Relaxed surfaces of SnPt3 (Pm-3m)

Miller indices refer to the conventional cell with roughly a = 4.0 Å. A slab's termination, or an adsorbate's site, needn't be the most stable one. Unless it was free, the lattice is the bulk crystal's, which may come from another functional.

A (111) slab (21 Pt and 7 Sn atoms), relaxed in PBEsol:
28
Lattice="5.6655 0 0 2.8328 4.9065 0 0 0 28.1577" pbc="T T F"
Sn 0 0 6.957
Pt 4.256 2.457 7.2
Pt 7.075 2.457 7.2
Pt 5.666 4.899 7.2
Sn 5.666 3.271 9.409
Pt 1.407 0.812 9.479
Pt 4.258 0.812 9.479
Pt 2.833 3.282 9.479
Sn 2.833 1.635 11.747
Pt 5.666 1.64 11.776
Pt 4.253 4.086 11.776
Pt 7.078 4.086 11.776
Sn 0 0 14.079
Pt 2.833 0 14.079
Pt 1.416 2.453 14.079
Pt 4.249 2.453 14.079
Pt 1.42 0.82 16.382
Pt 4.245 0.82 16.382
Pt 2.833 3.266 16.382
Sn 5.666 3.271 16.411
Sn 2.833 1.635 18.748
Pt 5.666 1.625 18.679
Pt 4.24 4.094 18.679
Pt 7.091 4.094 18.679
Pt 2.833 0.007 20.957
Pt 1.423 2.45 20.957
Pt 4.243 2.45 20.957
Sn 0 0 21.201

A (221) slab (48 Pt and 16 Sn atoms), relaxed in PBEsol:
64
Lattice="5.6655 0 0 0 16.9966 0 0 0 24.963" pbc="T T F"
Pt 1.368 1.081 7.376
Pt 4.297 1.081 7.376
Sn 2.833 15.801 7.675
Sn 0 7.401 7.811
Pt 2.833 7.428 7.969
Pt 0 15.836 7.965
Pt 1.413 5.159 8.495
Pt 4.253 5.159 8.495
Pt 1.411 13.62 8.56
Pt 4.255 13.62 8.56
Sn 2.833 2.881 8.767
Pt 0 2.832 9.046
Sn 0 11.325 8.984
Pt 2.833 11.331 9.215
Pt 1.392 9.012 9.667
Pt 4.274 9.012 9.667
Pt 1.435 0.537 9.976
Pt 4.23 0.537 9.976
Pt 0 6.599 10.523
Sn 2.833 6.589 10.482
Sn 0 15.141 10.537
Pt 2.833 15.163 10.464
Pt 1.423 4.179 11.109
Pt 4.243 4.179 11.109
Pt 1.415 12.834 11.214
Pt 4.25 12.834 11.214
Pt 0 10.438 11.653
Sn 2.833 10.386 11.738
Sn 0 1.935 11.833
Pt 2.833 1.901 11.914
Pt 1.415 8.086 12.413
Pt 4.25 8.086 12.413
Pt 1.415 16.465 12.55
Pt 4.25 16.465 12.55
Pt 2.833 5.653 13.049
Sn 0 5.619 13.13
Sn 2.833 14.165 13.225
Pt 0 14.113 13.31
Pt 1.415 11.716 13.749
Pt 4.25 11.716 13.749
Pt 1.423 3.375 13.854
Pt 4.243 3.375 13.854
Pt 0 0.955 14.44
Sn 0 9.41 14.426
Sn 2.833 0.965 14.481
Pt 2.833 9.388 14.499
Pt 1.435 7.017 14.987
Pt 4.23 7.017 14.987
Pt 1.392 15.538 15.296
Pt 4.274 15.538 15.296
Pt 2.833 13.22 15.748
Pt 0 4.722 15.917
Sn 0 13.226 15.979
Sn 2.833 4.673 16.196
Pt 1.411 10.93 16.403
Pt 4.255 10.93 16.403
Pt 1.413 2.395 16.468
Pt 4.253 2.395 16.468
Pt 2.833 0.126 16.994
Pt 0 8.714 16.998
Sn 0 0.153 17.152
Sn 2.833 8.749 17.288
Pt 1.368 6.473 17.587
Pt 4.297 6.473 17.587

A (110) slab (30 Pt and 10 Sn atoms), relaxed in PBEsol:
40
Lattice="5.6655 0 0 0 8.0123 0 0 0 28.4438" pbc="T T F"
Sn 0 0 7.229
Pt 2.833 0 7.339
Pt 1.402 1.932 8.618
Pt 4.264 1.932 8.618
Pt 1.402 6.081 8.618
Pt 4.264 6.081 8.618
Sn 2.833 4.006 9.562
Pt 0 4.006 9.834
Sn 2.833 0 10.049
Pt 0 0 10.157
Pt 1.426 2.077 11.412
Pt 4.24 2.077 11.412
Pt 1.426 5.936 11.412
Pt 4.24 5.936 11.412
Sn 0 0 12.847
Pt 2.833 0 12.816
Sn 0 4.006 12.761
Pt 2.833 4.006 12.803
Pt 1.416 2.003 14.222
Pt 4.249 2.003 14.222
Pt 1.416 6.009 14.222
Pt 4.249 6.009 14.222
Pt 0 0 15.641
Pt 0 4.006 15.628
Sn 2.833 4.006 15.597
Sn 2.833 0 15.683
Pt 1.407 1.93 17.032
Pt 4.258 1.93 17.032
Pt 1.407 6.083 17.032
Pt 4.258 6.083 17.032
Pt 2.833 4.006 18.287
Sn 0 4.006 18.395
Pt 2.833 0 18.61
Sn 0 0 18.882
Pt 1.431 2.074 19.826
Pt 4.234 2.074 19.826
Pt 1.431 5.938 19.826
Pt 4.234 5.938 19.826
Pt 0 4.006 21.105
Sn 2.833 4.006 21.215

A (211) slab (42 Pt and 14 Sn atoms), relaxed in PBEsol:
56
Lattice="5.6655 0 0 0 13.8777 0 0 0 25.7285" pbc="T T F"
Pt 1.422 0.256 7.505
Pt 4.244 0.256 7.505
Sn 0 2.548 7.795
Sn 0 9.449 7.949
Pt 2.833 2.501 8.076
Pt 2.833 9.457 8.18
Pt 1.385 4.725 8.747
Pt 4.281 4.725 8.747
Pt 1.399 11.688 8.783
Pt 4.267 11.688 8.783
Sn 2.833 6.957 9.201
Pt 0 7.079 9.421
Sn 2.833 0.019 9.755
Pt 0 13.867 9.808
Pt 1.399 9.298 10.441
Pt 4.266 9.298 10.441
Pt 1.402 2.319 10.462
Pt 4.263 2.319 10.462
Sn 0 4.68 11.102
Pt 2.833 4.642 11.156
Sn 0 11.561 11.279
Pt 2.833 11.565 11.334
Pt 1.429 6.954 11.901
Pt 4.236 6.954 11.901
Pt 1.413 13.846 12.188
Pt 4.253 13.846 12.188
Pt 0 2.313 12.864
Sn 2.833 2.313 12.864
Pt 0 9.252 12.864
Sn 2.833 9.252 12.864
Pt 1.413 4.657 13.54
Pt 4.253 4.657 13.54
Pt 1.429 11.549 13.827
Pt 4.236 11.549 13.827
Sn 0 6.943 14.45
Pt 2.833 6.939 14.395
Sn 0 13.823 14.627
Pt 2.833 13.862 14.572
Pt 1.402 2.307 15.267
Pt 4.263 2.307 15.267
Pt 1.399 9.206 15.287
Pt 4.266 9.206 15.287
Pt 0 4.637 15.921
Sn 2.833 4.607 15.973
Pt 0 11.425 16.308
Sn 2.833 11.547 16.528
Pt 1.399 6.816 16.945
Pt 4.267 6.816 16.945
Pt 1.385 13.778 16.982
Pt 4.281 13.778 16.982
Pt 2.833 9.047 17.548
Pt 2.833 2.125 17.652
Sn 0 9.054 17.78
Sn 0 2.078 17.934
Pt 1.422 4.37 18.223
Pt 4.244 4.37 18.223
